Relaxed structures: Pm-3m ThRh3(110) on Cmce P(010)

5 cells of ThRh3(110) on 8 of P(010), with [1-10] along [10-1]; the film is strained by +4.5% and −4.9% in the plane and +0.4% along its normal. The learned potential PET-MAD placed the film on the substrate, for up to three pairs of terminations. DFT then relaxed up to 6 Å on each side of the interface, with the rest of the substrate held and the rest of the film rigid, and the same atoms of each slab alone.

The interface (160 P, 60 Rh and 20 Th atoms), relaxed in r2SCAN+rVV10:
240
Lattice="3.2871 4.4837 0 -16.4357 13.451 0 0 0 50.4" pbc="T T F"
P -0.008 0.436 7.655
P -1.651 1.893 7.662
P -3.295 4.92 7.655
P -0.008 4.92 7.655
P -4.939 6.376 7.662
P -1.651 6.376 7.662
P -9.87 9.404 7.655
P -6.582 9.404 7.655
P -3.295 9.404 7.655
P -11.513 10.86 7.662
P -8.226 10.86 7.662
P -4.939 10.86 7.662
P -13.157 13.887 7.655
P -9.87 13.887 7.655
P -14.8 15.344 7.662
P -11.513 15.344 7.662
P -3.296 4.137 9.747
P -0.009 4.137 9.747
P -9.87 8.621 9.747
P -6.583 8.621 9.747
P -3.296 8.621 9.747
P -13.158 13.105 9.747
P -9.87 13.105 9.747
P -13.157 17.588 9.747
P -1.651 2.674 9.752
P 1.636 2.674 9.752
P -8.225 7.158 9.752
P -4.938 7.158 9.752
P -1.651 7.158 9.752
P -11.512 11.642 9.752
P -8.225 11.642 9.752
P -11.512 16.125 9.752
P 0 1.855 12.967
P -4.931 4.871 12.967
P -1.644 4.871 12.967
P 1.644 4.871 12.967
P -6.574 6.339 12.967
P -3.287 6.339 12.967
P 0 6.339 12.967
P -8.218 9.354 12.967
P -4.931 9.354 12.967
P -13.149 10.822 12.967
P -9.861 10.822 12.967
P -6.574 10.822 12.967
P -14.792 13.838 12.967
P -11.505 13.838 12.967
P -8.218 13.838 12.967
P -13.149 15.306 12.967
P 0 2.629 15.078
P -4.931 4.097 15.078
P -1.644 4.097 15.078
P 1.644 4.097 15.078
P -6.574 7.112 15.078
P -3.287 7.112 15.078
P 0 7.112 15.078
P -8.218 8.58 15.078
P -4.931 8.58 15.078
P -13.149 11.596 15.078
P -9.861 11.596 15.078
P -6.574 11.596 15.078
P -14.792 13.064 15.078
P -11.505 13.064 15.078
P -8.218 13.064 15.078
P -13.149 16.08 15.078
P 0 0.387 18.297
P -1.644 1.855 18.297
P -3.287 4.871 18.297
P 0 4.871 18.297
P -4.931 6.339 18.297
P -1.644 6.339 18.297
P -9.861 9.354 18.297
P -6.574 9.354 18.297
P -3.287 9.354 18.297
P -11.505 10.822 18.297
P -8.218 10.822 18.297
P -4.931 10.822 18.297
P -13.149 13.838 18.297
P -9.861 13.838 18.297
P -14.792 15.306 18.297
P -11.505 15.306 18.297
P -1.644 2.629 20.408
P 1.644 2.629 20.408
P -3.287 4.097 20.408
P 0 4.097 20.408
P -8.218 7.112 20.408
P -4.931 7.112 20.408
P -1.644 7.112 20.408
P -9.861 8.58 20.408
P -6.574 8.58 20.408
P -3.287 8.58 20.408
P -11.505 11.596 20.408
P -8.218 11.596 20.408
P -13.149 13.064 20.408
P -9.861 13.064 20.408
P -11.505 16.08 20.408
P -13.149 17.548 20.408
P 0 1.855 23.627
P -4.931 4.871 23.627
P -1.644 4.871 23.627
P 1.644 4.871 23.627
P -6.574 6.339 23.627
P -3.287 6.339 23.627
P 0 6.339 23.627
P -8.218 9.354 23.627
P -4.931 9.354 23.627
P -13.149 10.822 23.627
P -9.861 10.822 23.627
P -6.574 10.822 23.627
P -14.792 13.838 23.627
P -11.505 13.838 23.627
P -8.218 13.838 23.627
P -13.149 15.306 23.627
P 0 2.629 25.738
P -4.931 4.097 25.738
P -1.644 4.097 25.738
P 1.644 4.097 25.738
P -6.574 7.112 25.738
P -3.287 7.112 25.738
P 0 7.112 25.738
P -8.218 8.58 25.738
P -4.931 8.58 25.738
P -13.149 11.596 25.738
P -9.861 11.596 25.738
P -6.574 11.596 25.738
P -14.792 13.064 25.738
P -11.505 13.064 25.738
P -8.218 13.064 25.738
P -13.149 16.08 25.738
P -5.094 10.493 28.611
P -6.756 8.956 28.733
P -11.537 10.515 28.723
P -3.155 9.258 28.753
P -4.812 6.327 28.86
P -9.862 13.521 28.866
P 0.268 0.617 28.954
P -1.584 1.904 29.012
P -8.269 10.532 28.965
P -13.16 13.893 29.003
P -14.535 15.607 28.958
P 0.01 4.935 29.078
P -11.337 15.093 29.227
P -3.098 5.009 29.381
P -1.497 6.53 29.383
P -9.979 9.149 29.354
P -6.94 8.148 30.847
P -4.914 10.842 30.814
P -11.675 11.519 30.809
P -4.993 7.239 30.925
P -3.704 9.028 30.907
P -9.698 12.579 31.048
P -8.128 11.009 31.136
P -13.225 13.086 31.124
P 0.204 0.517 31.201
P -1.331 1.94 31.241
P 1.896 2.743 31.161
P 0.26 4.224 31.225
P -11.023 15.68 31.479
P -3.284 4.629 31.639
P -1.207 7.293 31.645
P -10.283 9.075 31.811
Rh -9.203 14.4 32.276
Rh -6.311 11.473 32.406
Rh -8.046 9.179 32.484
Rh -12.811 16.682 32.541
Rh -1.402 3.667 32.614
Rh -14.497 14.41 32.554
Rh 0.338 5.928 32.705
Rh -4.578 6.14 32.744
Rh -2.808 8.537 32.805
Rh -10.961 12.068 32.949
Rh -7.112 6.561 33.932
Rh -0.487 1.178 33.987
Rh -13.607 12.039 33.959
Th -5.455 8.811 34.112
Rh -10.342 9.393 34.081
Rh -3.737 3.818 34.151
Th -11.919 14.279 34.227
Th 1.156 3.424 34.29
Th -8.65 11.602 34.336
Th -2.168 6.101 34.353
Rh -4.657 6.364 35.549
Rh -7.875 9.045 35.494
Rh -6.211 11.311 35.497
Rh -14.437 14.43 35.513
Rh -12.78 16.701 35.506
Rh -1.306 3.623 35.565
Rh 0.35 5.89 35.578
Rh -2.979 8.6 35.554
Rh -9.462 14.077 35.583
Rh -11.14 11.804 35.668
Th -0.464 1.2 37.023
Th -7.074 6.593 36.996
Rh -5.428 8.833 36.998
Th -13.629 12.003 37.025
Rh 1.175 3.446 37.072
Th -3.777 3.9 37.073
Rh -2.133 6.145 37.113
Th -10.314 9.29 37.081
Rh -8.663 11.526 37.105
Rh -11.987 14.253 37.066
Rh -1.301 3.685 38.478
Rh 0.348 5.927 38.475
Rh -4.588 6.375 38.478
Rh -2.939 8.617 38.475
Rh -7.876 9.066 38.478
Rh -6.226 11.307 38.475
Rh -11.163 11.756 38.478
Rh -9.514 13.997 38.475
Rh -14.45 14.446 38.478
Rh -12.801 16.687 38.475
Th 1.165 3.465 39.945
Th -2.123 6.155 39.945
Th -5.41 8.845 39.945
Th -8.697 11.535 39.945
Th -11.984 14.225 39.945
Rh -0.474 1.217 39.96
Rh -3.761 3.907 39.96
Rh -7.048 6.597 39.96
Rh -10.336 9.287 39.96
Rh -13.623 11.977 39.96
Rh -1.312 3.674 41.439
Rh 0.358 5.926 41.448
Rh -4.599 6.364 41.439
Rh -2.929 8.617 41.448
Rh -7.886 9.055 41.439
Rh -6.217 11.307 41.448
Rh -11.174 11.745 41.439
Rh -9.504 13.997 41.448
Rh -14.461 14.435 41.439
Rh -12.791 16.687 41.448
Rh 1.167 3.449 42.711
Rh -2.12 6.139 42.711
Rh -5.407 8.829 42.711
Rh -8.695 11.52 42.711
Rh -11.982 14.21 42.711
Th -0.474 1.215 42.782
Th -3.761 3.905 42.782
Th -7.048 6.595 42.782
Th -10.335 9.285 42.782
Th -13.622 11.976 42.782

The strained slab of Pm-3m ThRh3(110) alone (60 Rh and 20 Th atoms), relaxed in r2SCAN+rVV10:
80
Lattice="3.2871 4.4837 0 -16.4357 13.451 0 0 0 23.04" pbc="T T F"
Rh -1.346 3.633 6.622
Rh 0.379 5.968 6.62
Rh -4.633 6.324 6.621
Rh -2.908 8.659 6.621
Rh -7.92 9.013 6.621
Rh -6.195 11.348 6.621
Rh -11.206 11.706 6.62
Rh -9.482 14.041 6.622
Rh -14.495 14.394 6.621
Rh -12.769 16.729 6.621
Th 1.16 3.457 7.541
Th -2.128 6.146 7.545
Th -5.415 8.837 7.539
Th -8.702 11.527 7.544
Th -11.989 14.217 7.542
Rh -0.483 1.214 7.835
Rh -3.77 3.904 7.835
Rh -7.058 6.595 7.836
Rh -10.345 9.285 7.835
Rh -13.632 11.975 7.835
Rh -1.282 3.722 9.248
Rh 0.314 5.884 9.247
Rh -4.57 6.413 9.248
Rh -2.974 8.575 9.247
Rh -7.856 9.102 9.248
Rh -6.261 11.264 9.247
Rh -11.143 11.793 9.248
Rh -9.548 13.955 9.248
Rh -14.431 14.483 9.248
Rh -12.835 16.645 9.247
Rh 1.159 3.459 10.625
Rh -2.128 6.149 10.626
Rh -5.415 8.839 10.625
Rh -8.702 11.529 10.626
Rh -11.99 14.22 10.625
Th -0.484 1.217 10.665
Th -3.772 3.907 10.664
Th -7.059 6.598 10.665
Th -10.346 9.287 10.665
Th -13.633 11.978 10.665
Rh -1.309 3.683 12.078
Rh 0.34 5.925 12.076
Rh -4.596 6.374 12.078
Rh -2.947 8.615 12.076
Rh -7.883 9.064 12.078
Rh -6.234 11.305 12.076
Rh -11.171 11.754 12.078
Rh -9.521 13.995 12.076
Rh -14.458 14.444 12.078
Rh -12.808 16.686 12.076
Th 1.157 3.463 13.545
Th -2.13 6.153 13.545
Th -5.417 8.843 13.545
Th -8.705 11.533 13.545
Th -11.992 14.224 13.545
Rh -0.482 1.215 13.561
Rh -3.769 3.905 13.561
Rh -7.056 6.595 13.561
Rh -10.343 9.286 13.561
Rh -13.63 11.976 13.561
Rh -1.32 3.672 15.04
Rh 0.35 5.925 15.049
Rh -4.607 6.363 15.04
Rh -2.937 8.615 15.049
Rh -7.894 9.053 15.04
Rh -6.224 11.305 15.049
Rh -11.181 11.743 15.04
Rh -9.511 13.995 15.049
Rh -14.468 14.433 15.04
Rh -12.799 16.686 15.049
Rh 1.159 3.447 16.311
Rh -2.128 6.138 16.311
Rh -5.415 8.828 16.311
Rh -8.702 11.518 16.311
Rh -11.989 14.208 16.311
Th -0.481 1.213 16.383
Th -3.768 3.903 16.383
Th -7.056 6.593 16.383
Th -10.343 9.284 16.383
Th -13.63 11.974 16.383

The interface (160 P, 60 Rh and 20 Th atoms), relaxed in r2SCAN+rVV10:
240
Lattice="3.2871 4.4837 0 -16.4357 13.451 0 0 0 50.4" pbc="T T F"
P -0.008 0.436 7.353
P -1.651 1.893 7.36
P -3.295 4.92 7.353
P -0.008 4.92 7.353
P -4.939 6.376 7.36
P -1.651 6.376 7.36
P -9.87 9.404 7.353
P -6.582 9.404 7.353
P -3.295 9.404 7.353
P -11.513 10.86 7.36
P -8.226 10.86 7.36
P -4.939 10.86 7.36
P -13.157 13.887 7.353
P -9.87 13.887 7.353
P -14.8 15.344 7.36
P -11.513 15.344 7.36
P -3.296 4.137 9.445
P -0.009 4.137 9.445
P -9.87 8.621 9.445
P -6.583 8.621 9.445
P -3.296 8.621 9.445
P -13.158 13.105 9.445
P -9.87 13.105 9.445
P -13.157 17.588 9.445
P -1.651 2.674 9.45
P 1.636 2.674 9.45
P -8.225 7.158 9.45
P -4.938 7.158 9.45
P -1.651 7.158 9.45
P -11.512 11.642 9.45
P -8.225 11.642 9.45
P -11.512 16.125 9.45
P 0 1.855 12.665
P -4.931 4.871 12.665
P -1.644 4.871 12.665
P 1.644 4.871 12.665
P -6.574 6.339 12.665
P -3.287 6.339 12.665
P 0 6.339 12.665
P -8.218 9.354 12.665
P -4.931 9.354 12.665
P -13.149 10.822 12.665
P -9.861 10.822 12.665
P -6.574 10.822 12.665
P -14.792 13.838 12.665
P -11.505 13.838 12.665
P -8.218 13.838 12.665
P -13.149 15.306 12.665
P 0 2.629 14.776
P -4.931 4.097 14.776
P -1.644 4.097 14.776
P 1.644 4.097 14.776
P -6.574 7.112 14.776
P -3.287 7.112 14.776
P 0 7.112 14.776
P -8.218 8.58 14.776
P -4.931 8.58 14.776
P -13.149 11.596 14.776
P -9.861 11.596 14.776
P -6.574 11.596 14.776
P -14.792 13.064 14.776
P -11.505 13.064 14.776
P -8.218 13.064 14.776
P -13.149 16.08 14.776
P 0 0.387 17.995
P -1.644 1.855 17.995
P -3.287 4.871 17.995
P 0 4.871 17.995
P -4.931 6.339 17.995
P -1.644 6.339 17.995
P -9.861 9.354 17.995
P -6.574 9.354 17.995
P -3.287 9.354 17.995
P -11.505 10.822 17.995
P -8.218 10.822 17.995
P -4.931 10.822 17.995
P -13.149 13.838 17.995
P -9.861 13.838 17.995
P -14.792 15.306 17.995
P -11.505 15.306 17.995
P -1.644 2.629 20.106
P 1.644 2.629 20.106
P -3.287 4.097 20.106
P 0 4.097 20.106
P -8.218 7.112 20.106
P -4.931 7.112 20.106
P -1.644 7.112 20.106
P -9.861 8.58 20.106
P -6.574 8.58 20.106
P -3.287 8.58 20.106
P -11.505 11.596 20.106
P -8.218 11.596 20.106
P -13.149 13.064 20.106
P -9.861 13.064 20.106
P -11.505 16.08 20.106
P -13.149 17.548 20.106
P 0 1.855 23.325
P -4.931 4.871 23.325
P -1.644 4.871 23.325
P 1.644 4.871 23.325
P -6.574 6.339 23.325
P -3.287 6.339 23.325
P 0 6.339 23.325
P -8.218 9.354 23.325
P -4.931 9.354 23.325
P -13.149 10.822 23.325
P -9.861 10.822 23.325
P -6.574 10.822 23.325
P -14.792 13.838 23.325
P -11.505 13.838 23.325
P -8.218 13.838 23.325
P -13.149 15.306 23.325
P 0 2.629 25.436
P -4.931 4.097 25.436
P -1.644 4.097 25.436
P 1.644 4.097 25.436
P -6.574 7.112 25.436
P -3.287 7.112 25.436
P 0 7.112 25.436
P -8.218 8.58 25.436
P -4.931 8.58 25.436
P -13.149 11.596 25.436
P -9.861 11.596 25.436
P -6.574 11.596 25.436
P -14.792 13.064 25.436
P -11.505 13.064 25.436
P -8.218 13.064 25.436
P -13.149 16.08 25.436
P -3.329 4.95 28.389
P -1.639 1.91 28.519
P -4.99 6.426 28.494
P -11.524 10.729 28.515
P 0.003 4.924 28.584
P -1.663 6.372 28.618
P -9.906 9.239 28.637
P -8.231 10.677 28.595
P -9.849 13.702 28.613
P -13.187 13.801 28.647
P -14.787 15.34 28.631
P -3.298 9.416 28.744
P -4.939 10.879 28.733
P -6.487 9.323 28.764
P -0.022 0.465 28.887
P -11.464 15.164 29.087
P -3.355 4.154 30.462
P -1.687 2.756 30.626
P -4.82 7.122 30.619
P -11.565 11.53 30.647
P 1.694 2.739 30.697
P 0.052 4.225 30.736
P -8.228 11.379 30.715
P -9.74 12.972 30.738
P -1.585 7.081 30.817
P -10.041 8.535 30.848
P -13.193 13.158 30.777
P -8.222 7.197 30.909
P -3.171 8.61 30.907
P -6.41 8.765 30.99
P 2.972 4.491 31.149
P -11.941 15.013 31.294
Rh -4.556 5.334 31.95
Rh -11.595 9.805 32.068
Rh -14.88 12.622 32.124
Rh 1.228 5.723 32.199
Rh -5.547 10.263 32.503
Rh -1.088 7.25 33.1
Rh -3.386 8.796 33.162
Rh -10.6 14.805 33.243
Th -2.037 4.542 33.41
Th -8.808 9.975 33.396
Rh -7.21 12.167 33.387
Th 1.013 1.804 33.454
Rh 2.666 3.96 33.612
Th -5.884 7.189 33.595
Th -12.104 12.577 33.551
Rh -1.5 2.066 34.841
Rh 0.22 4.278 34.846
Rh -11.35 10.139 34.824
Rh -9.671 12.38 34.82
Rh -4.705 4.732 34.935
Rh -3.164 6.902 34.934
Rh -8.174 7.41 34.881
Rh -14.603 12.8 34.899
Rh -12.982 15.045 34.935
Rh -6.457 9.624 34.963
Rh 0.963 1.824 36.327
Rh -2.26 4.478 36.29
Th -0.652 6.756 36.309
Th -3.956 9.401 36.336
Rh -8.908 9.904 36.307
Rh -12.161 12.561 36.337
Th -10.523 14.813 36.347
Th 2.63 4.063 36.421
Rh -5.622 7.179 36.354
Th -7.275 12.16 36.38
Rh -1.501 2.026 37.798
Rh 0.141 4.268 37.798
Rh -4.788 4.716 37.798
Rh -3.146 6.959 37.798
Rh -8.075 7.406 37.798
Rh -6.433 9.649 37.798
Rh -11.362 10.096 37.798
Rh -9.72 12.339 37.798
Rh -14.649 12.786 37.798
Rh -13.007 15.029 37.798
Th 0.952 1.801 39.194
Th -2.335 4.491 39.194
Th -5.622 7.182 39.194
Th -8.909 9.872 39.194
Th -12.196 12.562 39.194
Rh 2.613 4.05 39.276
Rh -0.674 6.74 39.276
Rh -3.961 9.43 39.276
Rh -7.248 12.12 39.276
Rh -10.535 14.81 39.276
Rh 0.186 4.377 40.568
Rh -3.101 7.067 40.568
Rh -6.388 9.757 40.568
Rh -9.676 12.447 40.568
Rh -12.963 15.137 40.568
Rh -1.481 2.065 40.755
Rh -4.768 4.755 40.755
Rh -8.055 7.445 40.755
Rh -11.342 10.136 40.755
Rh -14.629 12.826 40.755
Rh 1.041 1.823 42.008
Rh -2.246 4.514 42.008
Rh -5.534 7.204 42.008
Rh -8.821 9.894 42.008
Rh -12.108 12.584 42.008
Th 2.688 4.126 42.264
Th -0.599 6.816 42.264
Th -3.886 9.506 42.264
Th -7.173 12.196 42.264
Th -10.46 14.886 42.264
Rh -0.036 3.843 43.079
Rh -3.323 6.533 43.079
Rh -6.61 9.223 43.079
Rh -9.898 11.913 43.079
Rh -13.185 14.604 43.079

The strained slab of Pm-3m ThRh3(110) alone (60 Rh and 20 Th atoms), relaxed in r2SCAN+rVV10:
80
Lattice="3.2871 4.4837 0 -16.4357 13.451 0 0 0 24" pbc="T T F"
Rh -7.652 7.271 6.47
Rh -14.678 12.717 6.648
Rh -13.005 15.074 6.622
Rh 0.044 5.688 7.398
Rh -1.403 7.797 7.394
Rh -6.683 11.053 7.396
Rh -8.064 13.183 7.411
Th 0.916 1.734 7.605
Th -5.483 7.36 7.554
Th -8.91 9.766 7.606
Th -12.156 12.612 7.608
Th -2.328 4.49 7.706
Rh 2.478 4.029 7.835
Rh -10.445 14.808 7.849
Rh -3.854 9.455 7.904
Rh -1.471 1.913 9.193
Rh -3.196 7.051 9.168
Rh -8.04 7.333 9.205
Rh -9.792 12.42 9.199
Rh -14.645 12.788 9.249
Rh -13.04 14.994 9.236
Rh 0.115 4.048 9.319
Rh -11.367 10.294 9.346
Rh -4.754 4.896 9.353
Rh -6.458 9.491 9.354
Th -7.266 12.119 10.546
Rh 0.975 1.748 10.615
Rh -2.319 4.474 10.586
Th -0.687 6.724 10.554
Rh -5.607 7.19 10.628
Rh -8.911 9.878 10.575
Rh -12.231 12.606 10.625
Th 2.615 4.005 10.698
Th -3.977 9.436 10.739
Th -10.581 14.827 10.703
Rh -1.524 2.009 12.112
Rh 0.118 4.251 12.111
Rh -4.811 4.699 12.112
Rh -3.169 6.942 12.111
Rh -8.098 7.389 12.112
Rh -6.456 9.632 12.111
Rh -11.386 10.079 12.112
Rh -9.743 12.322 12.111
Rh -14.673 12.769 12.112
Rh -13.03 15.012 12.111
Th 0.929 1.784 13.508
Th -2.358 4.474 13.508
Th -5.645 7.165 13.508
Th -8.932 9.855 13.508
Th -12.22 12.545 13.508
Rh 2.59 4.033 13.59
Rh -0.697 6.723 13.59
Rh -3.984 9.413 13.59
Rh -7.271 12.103 13.59
Rh -10.559 14.793 13.59
Rh 0.163 4.36 14.881
Rh -3.125 7.05 14.881
Rh -6.412 9.74 14.881
Rh -9.699 12.43 14.881
Rh -12.986 15.12 14.881
Rh -1.504 2.048 15.068
Rh -4.791 4.738 15.068
Rh -8.078 7.428 15.068
Rh -11.365 10.119 15.068
Rh -14.653 12.809 15.068
Rh 1.017 1.806 16.322
Rh -2.27 4.497 16.322
Rh -5.557 7.187 16.322
Rh -8.844 9.877 16.322
Rh -12.131 12.567 16.322
Th 2.665 4.109 16.577
Th -0.622 6.799 16.577
Th -3.909 9.489 16.577
Th -7.197 12.179 16.577
Th -10.484 14.869 16.577
Rh -0.059 3.826 17.392
Rh -3.346 6.516 17.392
Rh -6.633 9.206 17.392
Rh -9.921 11.896 17.392
Rh -13.208 14.587 17.392
